Relaxed structures from a DFT study of P at the Σ7 (321)[-111] symmetric tilt grain boundary in bcc Mo

They can include metastable forms and reference structures, such as a clean host or a free molecule. Learned potentials proposed many of the starting structures, and made any amorphous part.

A periodic cell (Mo150P), relaxed in r2SCAN with the first 20 atoms held:
151
Lattice="7.2764 6.8065 0 -6.3669 6.8065 0 0 0 25.7458" pbc="T T T"
Mo -0.894 1.156 0.536
Mo -4.533 7.961 0.536
Mo -1.804 7.962 0.536
Mo 0.925 7.962 0.536
Mo 3.654 7.962 0.536
Mo -1.869 3.673 0.943
Mo 0.859 3.672 0.943
Mo 3.588 3.673 0.943
Mo -0.05 10.479 0.943
Mo 2.678 10.479 0.943
Mo 0.036 1.312 23.963
Mo -3.602 8.119 23.963
Mo -0.873 8.119 23.963
Mo 1.855 8.119 23.963
Mo 4.584 8.119 23.963
Mo -2.767 5.698 24.999
Mo -0.039 5.698 24.999
Mo 2.69 5.698 24.999
Mo 5.419 5.698 24.999
Mo 1.78 12.504 24.999
Mo -5.462 6.013 2.033
Mo -2.733 6.014 2.033
Mo -0.002 6.014 2.031
Mo 2.727 6.014 2.032
Mo 5.455 6.012 2.033
Mo -0.008 1.711 2.88
Mo -3.646 8.518 2.88
Mo -0.915 8.521 2.88
Mo 1.812 8.52 2.886
Mo 4.539 8.517 2.886
Mo -3.635 4.102 3.621
Mo -0.904 4.099 3.616
Mo 1.826 4.101 3.617
Mo -1.811 10.908 3.62
Mo 0.914 10.907 3.624
Mo -4.559 6.544 4.516
Mo -1.828 6.545 4.513
Mo 0.901 6.546 4.513
Mo 3.631 6.545 4.518
Mo 6.356 6.542 4.519
Mo -1.829 2.183 5.347
Mo 0.907 2.185 5.341
Mo -2.726 8.994 5.337
Mo -0.005 8.997 5.353
Mo 2.721 8.99 5.355
Mo -2.727 4.605 6.158
Mo 0.012 4.61 6.155
Mo 2.742 4.614 6.158
Mo -0.901 11.416 6.171
Mo 1.823 11.414 6.172
Mo 0.005 0.246 7.023
Mo -3.632 7.057 7.011
Mo -0.904 7.067 7.011
Mo 1.83 7.068 7.023
Mo 4.549 7.058 7.032
Mo 1.861 2.674 7.832
Mo -0.9 2.677 7.854
Mo -1.812 9.496 7.888
Mo 0.918 9.495 7.905
Mo 3.642 9.494 7.904
Mo -1.816 5.107 8.62
Mo 0.943 5.122 8.632
Mo -4.537 5.09 8.668
Mo 3.662 5.099 8.672
Mo 0.012 11.899 8.68
Mo -5.425 7.538 9.52
Mo -2.711 7.587 9.526
Mo 0.024 7.612 9.527
Mo 5.475 7.573 9.545
Mo 2.747 7.577 9.566
Mo 0.141 3.122 10.235
Mo 2.788 3.141 10.498
Mo -2.696 3.158 10.483
Mo -0.878 9.948 10.534
Mo 1.855 9.949 10.552
Mo -3.669 5.596 11.043
Mo 1.81 5.579 11.043
Mo -0.91 5.677 10.971
Mo 4.527 5.575 11.075
Mo 0.878 12.366 11.069
Mo -0.853 1.163 12.128
Mo -4.494 7.946 12.111
Mo 0.968 7.942 12.139
Mo -1.758 7.955 12.143
Mo 3.684 7.936 12.17
P -0.919 3.671 12.267
Mo -2.745 5.575 13.375
Mo 2.684 5.607 13.396
Mo 5.426 5.621 13.402
Mo 1.812 12.421 13.39
Mo -0.017 5.634 13.458
Mo 0.965 3.064 13.95
Mo -2.715 9.907 13.861
Mo 0 9.923 13.872
Mo 2.682 9.91 13.914
Mo -1.948 3.065 14.214
Mo -4.547 7.541 14.928
Mo -1.85 7.553 14.922
Mo 0.88 7.575 14.938
Mo 3.593 7.532 14.967
Mo 6.34 7.539 14.952
Mo -3.67 5.093 15.814
Mo -0.927 5.092 15.839
Mo 1.804 5.072 15.796
Mo 4.53 5.074 15.781
Mo 0.895 11.892 15.782
Mo 2.711 2.681 16.546
Mo -0.941 9.498 16.535
Mo 1.779 9.496 16.549
Mo -0.013 2.674 16.581
Mo 4.493 9.475 16.632
Mo 2.709 7.047 17.442
Mo 5.447 7.049 17.45
Mo -5.467 7.063 17.439
Mo -2.738 7.063 17.44
Mo -0.012 7.066 17.44
Mo -1.829 4.624 18.293
Mo 0.907 4.618 18.28
Mo 3.631 4.618 18.273
Mo -0.007 11.428 18.269
Mo 2.713 11.436 18.282
Mo -0.918 2.206 19.104
Mo 1.812 2.206 19.096
Mo -1.833 9.015 19.087
Mo 0.891 9.013 19.09
Mo 3.617 9.012 19.101
Mo -3.647 6.576 19.946
Mo -0.916 6.575 19.948
Mo 1.81 6.573 19.948
Mo 4.54 6.569 19.946
Mo 0.902 13.381 19.948
Mo -2.733 4.153 20.818
Mo -0.001 4.151 20.819
Mo 2.728 4.152 20.815
Mo -0.912 10.959 20.812
Mo 1.812 10.959 20.819
Mo 0.907 1.745 21.59
Mo 2.721 8.55 21.586
Mo -2.733 8.551 21.586
Mo -0.008 8.552 21.585
Mo 5.451 8.551 21.588
Mo -4.557 6.089 22.453
Mo -1.829 6.089 22.452
Mo 0.9 6.088 22.453
Mo 3.629 6.087 22.452
Mo 6.356 6.088 22.452
Mo -0.921 3.719 23.421
Mo 1.809 3.718 23.424
Mo -1.831 10.524 23.422
Mo 0.898 10.524 23.418
Mo 3.626 10.525 23.424

A periodic cell (Mo149P), relaxed in r2SCAN with the first 20 atoms held:
150
Lattice="7.2764 6.8065 0 -6.3669 6.8065 0 0 0 25.7458" pbc="T T T"
Mo -0.894 1.156 0.536
Mo -4.533 7.961 0.536
Mo -1.804 7.962 0.536
Mo 0.925 7.962 0.536
Mo 3.654 7.962 0.536
Mo -1.869 3.673 0.943
Mo 0.859 3.672 0.943
Mo 3.588 3.673 0.943
Mo -0.05 10.479 0.943
Mo 2.678 10.479 0.943
Mo 0.036 1.312 23.963
Mo -3.602 8.119 23.963
Mo -0.873 8.119 23.963
Mo 1.855 8.119 23.963
Mo 4.584 8.119 23.963
Mo -2.767 5.698 24.999
Mo -0.039 5.698 24.999
Mo 2.69 5.698 24.999
Mo 5.419 5.698 24.999
Mo 1.78 12.504 24.999
Mo -5.474 5.991 2.049
Mo -2.744 5.989 2.046
Mo -0.016 5.991 2.05
Mo 2.711 5.991 2.05
Mo 5.44 5.99 2.05
Mo -0.02 1.672 2.906
Mo -3.657 8.48 2.906
Mo -0.928 8.479 2.906
Mo 1.801 8.479 2.906
Mo 4.528 8.479 2.906
Mo -3.648 4.058 3.646
Mo -0.918 4.057 3.645
Mo 1.811 4.057 3.645
Mo -1.829 10.864 3.647
Mo 0.899 10.863 3.647
Mo -4.577 6.486 4.548
Mo -1.846 6.488 4.55
Mo 0.881 6.486 4.552
Mo 3.609 6.487 4.553
Mo 6.337 6.486 4.551
Mo -1.848 2.118 5.387
Mo 0.88 2.119 5.385
Mo -2.756 8.925 5.386
Mo -0.025 8.925 5.386
Mo 2.701 8.924 5.388
Mo -2.747 4.532 6.206
Mo -0.016 4.535 6.209
Mo 2.713 4.533 6.214
Mo -0.932 11.34 6.213
Mo 1.797 11.34 6.208
Mo -0.026 0.167 7.066
Mo -3.662 6.971 7.061
Mo -0.927 6.97 7.067
Mo 1.802 6.97 7.075
Mo 4.524 6.97 7.069
Mo -0.935 2.591 7.935
Mo 1.794 2.594 7.929
Mo -1.836 9.391 7.933
Mo 0.888 9.393 7.936
Mo 3.614 9.396 7.936
Mo -4.565 4.998 8.721
Mo -1.829 5.005 8.725
Mo 0.897 4.998 8.73
Mo 3.608 5.001 8.748
Mo -0.033 11.809 8.742
Mo 0.006 7.441 9.593
Mo 2.715 7.447 9.598
Mo -5.472 7.461 9.574
Mo -2.737 7.457 9.569
Mo 5.44 7.46 9.589
Mo -2.745 3.044 10.541
Mo 2.716 3.034 10.515
Mo -0.014 3.054 10.54
Mo -0.918 9.839 10.537
Mo 1.809 9.847 10.541
Mo -3.686 5.447 11.117
Mo -0.947 5.453 11.112
Mo 0.854 12.247 11.121
Mo 4.475 5.423 11.166
Mo 1.811 5.422 11.257
Mo -0.89 1.106 12.112
Mo -4.534 7.892 12.1
Mo -1.812 7.909 12.127
Mo 0.905 7.918 12.126
Mo 3.636 7.868 12.14
Mo -2.736 5.712 13.421
Mo 0.014 5.703 13.42
Mo 5.439 5.746 13.439
Mo 1.791 12.516 13.423
P 2.793 5.762 13.466
Mo -2.714 10.078 13.664
Mo -1.781 3.18 13.77
Mo 0.94 3.211 13.772
Mo 0.036 10.021 13.786
Mo 2.773 10.003 13.781
Mo -4.517 7.691 14.886
Mo -1.801 7.679 14.891
Mo 0.925 7.669 14.879
Mo 3.653 7.656 14.893
Mo 6.405 7.691 14.912
Mo 1.859 5.166 15.698
Mo 4.558 5.168 15.74
Mo -3.619 5.163 15.756
Mo -0.888 5.158 15.765
Mo 0.934 11.975 15.763
Mo 0.017 2.79 16.491
Mo 2.743 2.786 16.476
Mo -0.893 9.58 16.469
Mo 1.837 9.58 16.491
Mo 4.559 9.584 16.499
Mo -5.421 7.147 17.395
Mo -2.698 7.147 17.39
Mo 0.038 7.139 17.378
Mo 2.76 7.138 17.391
Mo 5.49 7.151 17.398
Mo -1.788 4.702 18.231
Mo 0.94 4.694 18.233
Mo 3.658 4.697 18.22
Mo 0.018 11.505 18.215
Mo 2.755 11.5 18.231
Mo -1.799 9.078 19.04
Mo 0.924 9.077 19.044
Mo -0.892 2.274 19.05
Mo 1.837 2.275 19.05
Mo 3.655 9.081 19.051
Mo -3.619 6.635 19.91
Mo -0.89 6.631 19.906
Mo 1.839 6.633 19.906
Mo 4.567 6.631 19.908
Mo 0.929 13.438 19.911
Mo -2.71 4.198 20.78
Mo 0.019 4.197 20.782
Mo 2.751 4.196 20.772
Mo -0.891 11.002 20.774
Mo 1.836 11.004 20.777
Mo 0.918 1.785 21.566
Mo -2.719 8.59 21.563
Mo 0.009 8.591 21.564
Mo 2.737 8.589 21.564
Mo 5.467 8.589 21.566
Mo -4.543 6.115 22.428
Mo -1.815 6.115 22.428
Mo 0.914 6.114 22.425
Mo 3.642 6.114 22.426
Mo 6.37 6.115 22.427
Mo -0.915 3.733 23.396
Mo 1.814 3.734 23.398
Mo -1.826 10.54 23.396
Mo 0.902 10.54 23.396
Mo 3.631 10.539 23.395

A periodic cell (Mo149P), relaxed in r2SCAN with the first 20 atoms held:
150
Lattice="7.2764 6.8065 0 -6.3669 6.8065 0 0 0 25.7458" pbc="T T T"
Mo -0.894 1.156 0.536
Mo -4.533 7.961 0.536
Mo -1.804 7.962 0.536
Mo 0.925 7.962 0.536
Mo 3.654 7.962 0.536
Mo -1.869 3.673 0.943
Mo 0.859 3.672 0.943
Mo 3.588 3.673 0.943
Mo -0.05 10.479 0.943
Mo 2.678 10.479 0.943
Mo 0.036 1.312 23.963
Mo -3.602 8.119 23.963
Mo -0.873 8.119 23.963
Mo 1.855 8.119 23.963
Mo 4.584 8.119 23.963
Mo -2.767 5.698 24.999
Mo -0.039 5.698 24.999
Mo 2.69 5.698 24.999
Mo 5.419 5.698 24.999
Mo 1.78 12.504 24.999
Mo -0.017 6.018 2.046
Mo -5.475 6.017 2.051
Mo -2.746 6.017 2.051
Mo 2.712 6.018 2.052
Mo 5.439 6.016 2.052
Mo -0.022 1.716 2.9
Mo -3.661 8.524 2.901
Mo -0.931 8.525 2.903
Mo 1.797 8.525 2.903
Mo 4.526 8.525 2.902
Mo -3.649 4.108 3.647
Mo -0.919 4.107 3.644
Mo 1.809 4.106 3.638
Mo -1.827 10.913 3.65
Mo 0.9 10.913 3.652
Mo -4.577 6.55 4.548
Mo -1.847 6.555 4.545
Mo 0.882 6.552 4.549
Mo 3.609 6.552 4.548
Mo 6.338 6.55 4.548
Mo -1.846 2.195 5.386
Mo 0.881 2.194 5.387
Mo -2.756 9.004 5.387
Mo -0.027 9.003 5.393
Mo 2.7 9.001 5.39
Mo -2.748 4.615 6.203
Mo -0.014 4.62 6.199
Mo 2.715 4.617 6.195
Mo -0.932 11.424 6.212
Mo 1.793 11.426 6.219
Mo -0.016 0.268 7.059
Mo -3.655 7.073 7.061
Mo -0.931 7.073 7.063
Mo 1.8 7.072 7.064
Mo 4.528 7.067 7.059
Mo -0.937 2.69 7.934
Mo 1.807 2.707 7.941
Mo 3.62 9.501 7.943
Mo -1.84 9.512 7.951
Mo 0.895 9.494 7.958
Mo -4.558 5.107 8.706
Mo -1.837 5.107 8.702
Mo 0.887 5.095 8.683
Mo 3.625 5.109 8.722
Mo -0.014 11.919 8.72
Mo -5.45 7.61 9.572
Mo -2.732 7.604 9.577
Mo -0.02 7.605 9.577
Mo 2.734 7.584 9.588
Mo 5.452 7.581 9.577
Mo -2.724 3.148 10.585
Mo 0.011 3.16 10.564
Mo 2.743 3.178 10.627
Mo -0.923 10.003 10.641
Mo 1.812 9.958 10.588
Mo 1.754 5.6 11.034
P 4.415 5.637 10.992
Mo -3.698 5.57 11.066
Mo -0.958 5.58 11.062
Mo 0.825 12.399 11.057
Mo -0.841 1.143 12.143
Mo -4.51 7.936 12.139
Mo -1.791 7.925 12.148
Mo 0.945 7.934 12.145
Mo 3.708 7.907 12.12
Mo 5.43 5.506 13.24
Mo 2.755 5.523 13.297
Mo -2.723 5.577 13.368
Mo 0.021 5.568 13.366
Mo 1.803 12.382 13.354
Mo -1.77 3.075 13.837
Mo 0.943 3.071 13.847
Mo 0.056 9.881 13.816
Mo 2.788 9.889 13.82
Mo -2.694 9.863 13.883
Mo -4.535 7.524 14.904
Mo -1.786 7.532 14.909
Mo 0.952 7.525 14.898
Mo 3.662 7.527 14.868
Mo 6.365 7.517 14.876
Mo -3.619 5.062 15.743
Mo -0.884 5.06 15.747
Mo 1.855 5.064 15.732
Mo 4.58 5.053 15.701
Mo 0.913 11.868 15.719
Mo 0.012 2.669 16.498
Mo 2.743 2.67 16.503
Mo -0.89 9.476 16.502
Mo 1.834 9.475 16.491
Mo 4.559 9.474 16.49
Mo -5.433 7.047 17.389
Mo -2.698 7.046 17.398
Mo 0.036 7.045 17.396
Mo 2.768 7.039 17.383
Mo 5.484 7.041 17.378
Mo -1.793 4.61 18.23
Mo 0.938 4.61 18.23
Mo 3.667 4.611 18.227
Mo 0.024 11.419 18.224
Mo 2.751 11.417 18.223
Mo -0.895 2.196 19.048
Mo 0.93 9.002 19.05
Mo 3.655 9.002 19.048
Mo 1.833 2.196 19.052
Mo -1.802 9.004 19.052
Mo -3.621 6.566 19.91
Mo -0.89 6.567 19.91
Mo 1.84 6.567 19.908
Mo 4.568 6.567 19.907
Mo 0.926 13.373 19.907
Mo -2.711 4.146 20.78
Mo 0.02 4.146 20.782
Mo 2.749 4.146 20.779
Mo -0.89 10.952 20.779
Mo 1.838 10.952 20.78
Mo 0.919 1.739 21.563
Mo -2.719 8.546 21.565
Mo 0.011 8.546 21.564
Mo 2.739 8.546 21.564
Mo 5.466 8.545 21.563
Mo -4.545 6.087 22.43
Mo -1.816 6.087 22.432
Mo 0.914 6.086 22.431
Mo 3.642 6.086 22.43
Mo 6.37 6.086 22.431
Mo -0.914 3.717 23.402
Mo 1.814 3.719 23.403
Mo -1.824 10.525 23.4
Mo 0.905 10.524 23.401
Mo 3.634 10.524 23.401

A periodic cell (Mo150P), relaxed in r2SCAN with the first 20 atoms held:
151
Lattice="7.2764 6.8065 0 -6.3669 6.8065 0 0 0 25.7458" pbc="T T T"
Mo -0.894 1.156 0.536
Mo -4.533 7.961 0.536
Mo -1.804 7.962 0.536
Mo 0.925 7.962 0.536
Mo 3.654 7.962 0.536
Mo -1.869 3.673 0.943
Mo 0.859 3.672 0.943
Mo 3.588 3.673 0.943
Mo -0.05 10.479 0.943
Mo 2.678 10.479 0.943
Mo 0.036 1.312 23.963
Mo -3.602 8.119 23.963
Mo -0.873 8.119 23.963
Mo 1.855 8.119 23.963
Mo 4.584 8.119 23.963
Mo -2.767 5.698 24.999
Mo -0.039 5.698 24.999
Mo 2.69 5.698 24.999
Mo 5.419 5.698 24.999
Mo 1.78 12.504 24.999
Mo -5.465 5.98 2.03
Mo -2.735 5.98 2.03
Mo -0.006 5.98 2.03
Mo 2.723 5.979 2.029
Mo 5.451 5.979 2.029
Mo -0.01 1.654 2.887
Mo -3.645 8.459 2.885
Mo -0.916 8.459 2.886
Mo 1.812 8.46 2.887
Mo 4.538 8.46 2.887
Mo -3.639 4.036 3.616
Mo -0.909 4.037 3.615
Mo 1.821 4.036 3.615
Mo -1.817 10.843 3.617
Mo 0.911 10.842 3.617
Mo -4.564 6.459 4.517
Mo -1.835 6.459 4.516
Mo 0.894 6.46 4.516
Mo 3.624 6.458 4.516
Mo 6.353 6.459 4.517
Mo -1.832 2.086 5.349
Mo 0.9 2.086 5.341
Mo -2.737 8.892 5.342
Mo -0.01 8.894 5.346
Mo 2.714 8.895 5.353
Mo -2.733 4.502 6.165
Mo -0.004 4.497 6.16
Mo 2.727 4.498 6.161
Mo -0.909 11.303 6.165
Mo 1.817 11.304 6.171
Mo -0.005 0.118 7.016
Mo -3.638 6.927 7.015
Mo -0.912 6.929 7.02
Mo 1.81 6.93 7.016
Mo 4.541 6.925 7.014
Mo -0.917 2.541 7.858
Mo 1.826 2.538 7.851
Mo -1.809 9.349 7.857
Mo 3.63 9.344 7.878
Mo 0.899 9.351 7.883
Mo -4.546 4.953 8.684
Mo -1.822 4.957 8.678
Mo 0.906 4.958 8.668
Mo 3.645 4.959 8.668
Mo 0.006 11.76 8.685
Mo -5.435 7.386 9.506
Mo -2.703 7.387 9.528
Mo 0.002 7.407 9.539
Mo 2.724 7.406 9.524
Mo 5.468 7.385 9.524
Mo -2.757 2.992 10.415
Mo -0.014 2.976 10.361
Mo 2.796 2.987 10.361
Mo -0.9 9.805 10.474
Mo 1.805 9.808 10.464
Mo -3.652 5.366 11.137
Mo -0.915 5.377 11.134
Mo 1.808 5.411 11.074
Mo 4.525 5.386 11.096
Mo 0.906 12.191 11.131
Mo -0.902 1.046 12.009
Mo -4.474 7.841 12.002
Mo 3.629 7.84 12.008
Mo -1.758 7.866 12.086
Mo 0.935 7.87 12.104
Mo 1.159 3.386 12.735
Mo -1.941 3.292 13.021
Mo 2.71 5.777 13.442
Mo 5.408 5.769 13.427
Mo -0.056 5.724 13.497
Mo -2.804 5.814 13.48
Mo 1.762 12.638 13.47
Mo -2.638 9.99 13.682
Mo 0.027 10.027 13.718
Mo 2.686 10.076 13.678
P -0.167 3.353 14.611
Mo -1.838 7.749 14.927
Mo 0.908 7.718 14.919
Mo 3.632 7.782 14.854
Mo 6.319 7.757 14.919
Mo -4.605 7.874 14.894
Mo 1.807 5.149 15.78
Mo -3.679 5.241 15.814
Mo 4.538 5.206 15.764
Mo 0.893 12.02 15.78
Mo -0.991 5.278 15.907
Mo -0.913 9.63 16.511
Mo 1.805 9.633 16.486
Mo 4.517 9.637 16.536
Mo 2.758 2.82 16.601
Mo 0.006 2.791 16.839
Mo -5.448 7.172 17.441
Mo -2.746 7.211 17.443
Mo 0.009 7.189 17.435
Mo 2.73 7.163 17.39
Mo 5.45 7.181 17.411
Mo -1.842 4.737 18.316
Mo 3.651 4.735 18.263
Mo 0.928 4.758 18.313
Mo -0.002 11.538 18.254
Mo 2.72 11.539 18.261
Mo 1.834 2.299 19.144
Mo -1.81 9.11 19.091
Mo 0.912 9.113 19.065
Mo 3.622 9.111 19.06
Mo -0.934 2.289 19.159
Mo -0.914 6.667 19.945
Mo 1.827 6.667 19.935
Mo 4.541 6.656 19.932
Mo 0.906 13.457 19.941
Mo -3.645 6.66 19.952
Mo -2.736 4.217 20.816
Mo 0.008 4.222 20.828
Mo 2.741 4.218 20.818
Mo -0.905 11.023 20.8
Mo 1.82 11.019 20.799
Mo 0.906 1.801 21.602
Mo -2.723 8.609 21.597
Mo 0.001 8.609 21.585
Mo 2.722 8.608 21.584
Mo 5.44 8.606 21.592
Mo -4.557 6.123 22.447
Mo -1.825 6.126 22.448
Mo 0.906 6.128 22.447
Mo 3.635 6.126 22.444
Mo 6.36 6.121 22.444
Mo -0.923 3.739 23.42
Mo 1.81 3.74 23.419
Mo -1.829 10.544 23.416
Mo 0.896 10.543 23.41
Mo 3.623 10.544 23.415

A periodic cell (Mo150P), relaxed in r2SCAN with the first 20 atoms held:
151
Lattice="7.2764 6.8065 0 -6.3669 6.8065 0 0 0 25.7458" pbc="T T T"
Mo -0.894 1.156 0.536
Mo -4.533 7.961 0.536
Mo -1.804 7.962 0.536
Mo 0.925 7.962 0.536
Mo 3.654 7.962 0.536
Mo -1.869 3.673 0.943
Mo 0.859 3.672 0.943
Mo 3.588 3.673 0.943
Mo -0.05 10.479 0.943
Mo 2.678 10.479 0.943
Mo 0.036 1.312 23.963
Mo -3.602 8.119 23.963
Mo -0.873 8.119 23.963
Mo 1.855 8.119 23.963
Mo 4.584 8.119 23.963
Mo -2.767 5.698 24.999
Mo -0.039 5.698 24.999
Mo 2.69 5.698 24.999
Mo 5.419 5.698 24.999
Mo 1.78 12.504 24.999
Mo -5.46 5.982 2.029
Mo -2.731 5.982 2.027
Mo -0.002 5.985 2.03
Mo 2.728 5.983 2.026
Mo 5.457 5.981 2.027
Mo -0.006 1.659 2.885
Mo -3.639 8.466 2.881
Mo -0.91 8.467 2.882
Mo 1.817 8.466 2.886
Mo 4.542 8.466 2.884
Mo -3.633 4.042 3.616
Mo -0.904 4.043 3.611
Mo 1.828 4.043 3.612
Mo 0.918 10.85 3.618
Mo -1.81 10.85 3.616
Mo -4.555 6.468 4.513
Mo -1.826 6.468 4.514
Mo 0.904 6.47 4.512
Mo 3.631 6.467 4.515
Mo 6.36 6.466 4.517
Mo -1.827 2.096 5.348
Mo 0.909 2.095 5.335
Mo -2.723 8.903 5.335
Mo 0.003 8.905 5.345
Mo 2.722 8.906 5.352
Mo -2.723 4.515 6.162
Mo 0.011 4.512 6.152
Mo 2.742 4.511 6.157
Mo -0.898 11.316 6.164
Mo 1.829 11.313 6.169
Mo 0.006 0.129 7.008
Mo -3.625 6.94 7.009
Mo -0.895 6.946 7.015
Mo 4.551 6.941 7.017
Mo 1.827 6.951 7.021
Mo -0.908 2.556 7.836
Mo 1.851 2.552 7.834
Mo -1.79 9.362 7.853
Mo 0.915 9.369 7.893
Mo 3.639 9.363 7.888
Mo 0.932 4.985 8.647
Mo -4.528 4.963 8.684
Mo -1.803 4.976 8.662
Mo 3.665 4.976 8.664
Mo 0.021 11.773 8.682
Mo -5.419 7.396 9.49
Mo -2.676 7.41 9.515
Mo 0.023 7.423 9.547
Mo 2.748 7.435 9.544
Mo 5.47 7.41 9.53
Mo -0.015 2.983 10.259
Mo 2.835 2.998 10.356
Mo -2.724 3.013 10.455
Mo -0.87 9.813 10.495
Mo 1.843 9.816 10.495
Mo -3.623 5.395 11.107
Mo -0.897 5.383 11.108
Mo 1.83 5.431 11.064
Mo 4.536 5.413 11.086
Mo 0.9 12.211 11.106
Mo -0.881 1.069 12.02
Mo -4.457 7.808 11.96
Mo -1.728 7.856 12.103
Mo 0.982 7.864 12.122
Mo 3.702 7.89 12.112
Mo 0.979 3.318 12.52
Mo 2.712 5.675 13.445
Mo 5.418 5.712 13.423
Mo 1.787 12.564 13.431
Mo -2.746 5.739 13.451
Mo -0.013 5.681 13.498
Mo -2.661 9.946 13.719
Mo 0.01 9.995 13.751
Mo 2.783 9.999 13.777
Mo -1.79 3.217 13.884
P 0.867 3.417 14.747
Mo -1.843 7.694 14.931
Mo 0.894 7.705 14.926
Mo 3.62 7.695 14.915
Mo 6.328 7.698 14.889
Mo -4.596 7.788 14.903
Mo -3.664 5.198 15.789
Mo 4.559 5.192 15.787
Mo 0.906 11.996 15.77
Mo -0.952 5.209 15.862
Mo 1.838 5.272 15.897
Mo -0.93 9.611 16.517
Mo 1.794 9.615 16.509
Mo 4.499 9.599 16.539
Mo 2.742 2.812 16.591
Mo -0.085 2.775 16.742
Mo -5.458 7.157 17.43
Mo -2.741 7.168 17.43
Mo -0.009 7.182 17.449
Mo 5.453 7.159 17.43
Mo 2.74 7.189 17.453
Mo -1.848 4.73 18.302
Mo 0.907 4.738 18.342
Mo 3.652 4.723 18.287
Mo 0 11.52 18.26
Mo 2.719 11.524 18.264
Mo -0.942 2.277 19.143
Mo 1.815 2.289 19.114
Mo -1.826 9.1 19.091
Mo 0.897 9.102 19.078
Mo 3.618 9.099 19.091
Mo 4.544 6.639 19.949
Mo -3.648 6.653 19.943
Mo -0.924 6.656 19.95
Mo 0.903 13.448 19.944
Mo 1.817 6.655 19.955
Mo -2.738 4.213 20.819
Mo -0.003 4.209 20.828
Mo 2.734 4.205 20.823
Mo -0.907 11.013 20.811
Mo 1.817 11.019 20.808
Mo 0.905 1.793 21.598
Mo -2.732 8.601 21.592
Mo -0.005 8.605 21.588
Mo 2.721 8.603 21.587
Mo 5.447 8.602 21.597
Mo -4.559 6.119 22.447
Mo -1.83 6.121 22.449
Mo 6.359 6.118 22.448
Mo 0.9 6.12 22.451
Mo 3.632 6.118 22.451
Mo -0.924 3.736 23.421
Mo 1.808 3.734 23.421
Mo -1.83 10.54 23.423
Mo 0.896 10.539 23.417
Mo 3.622 10.541 23.42
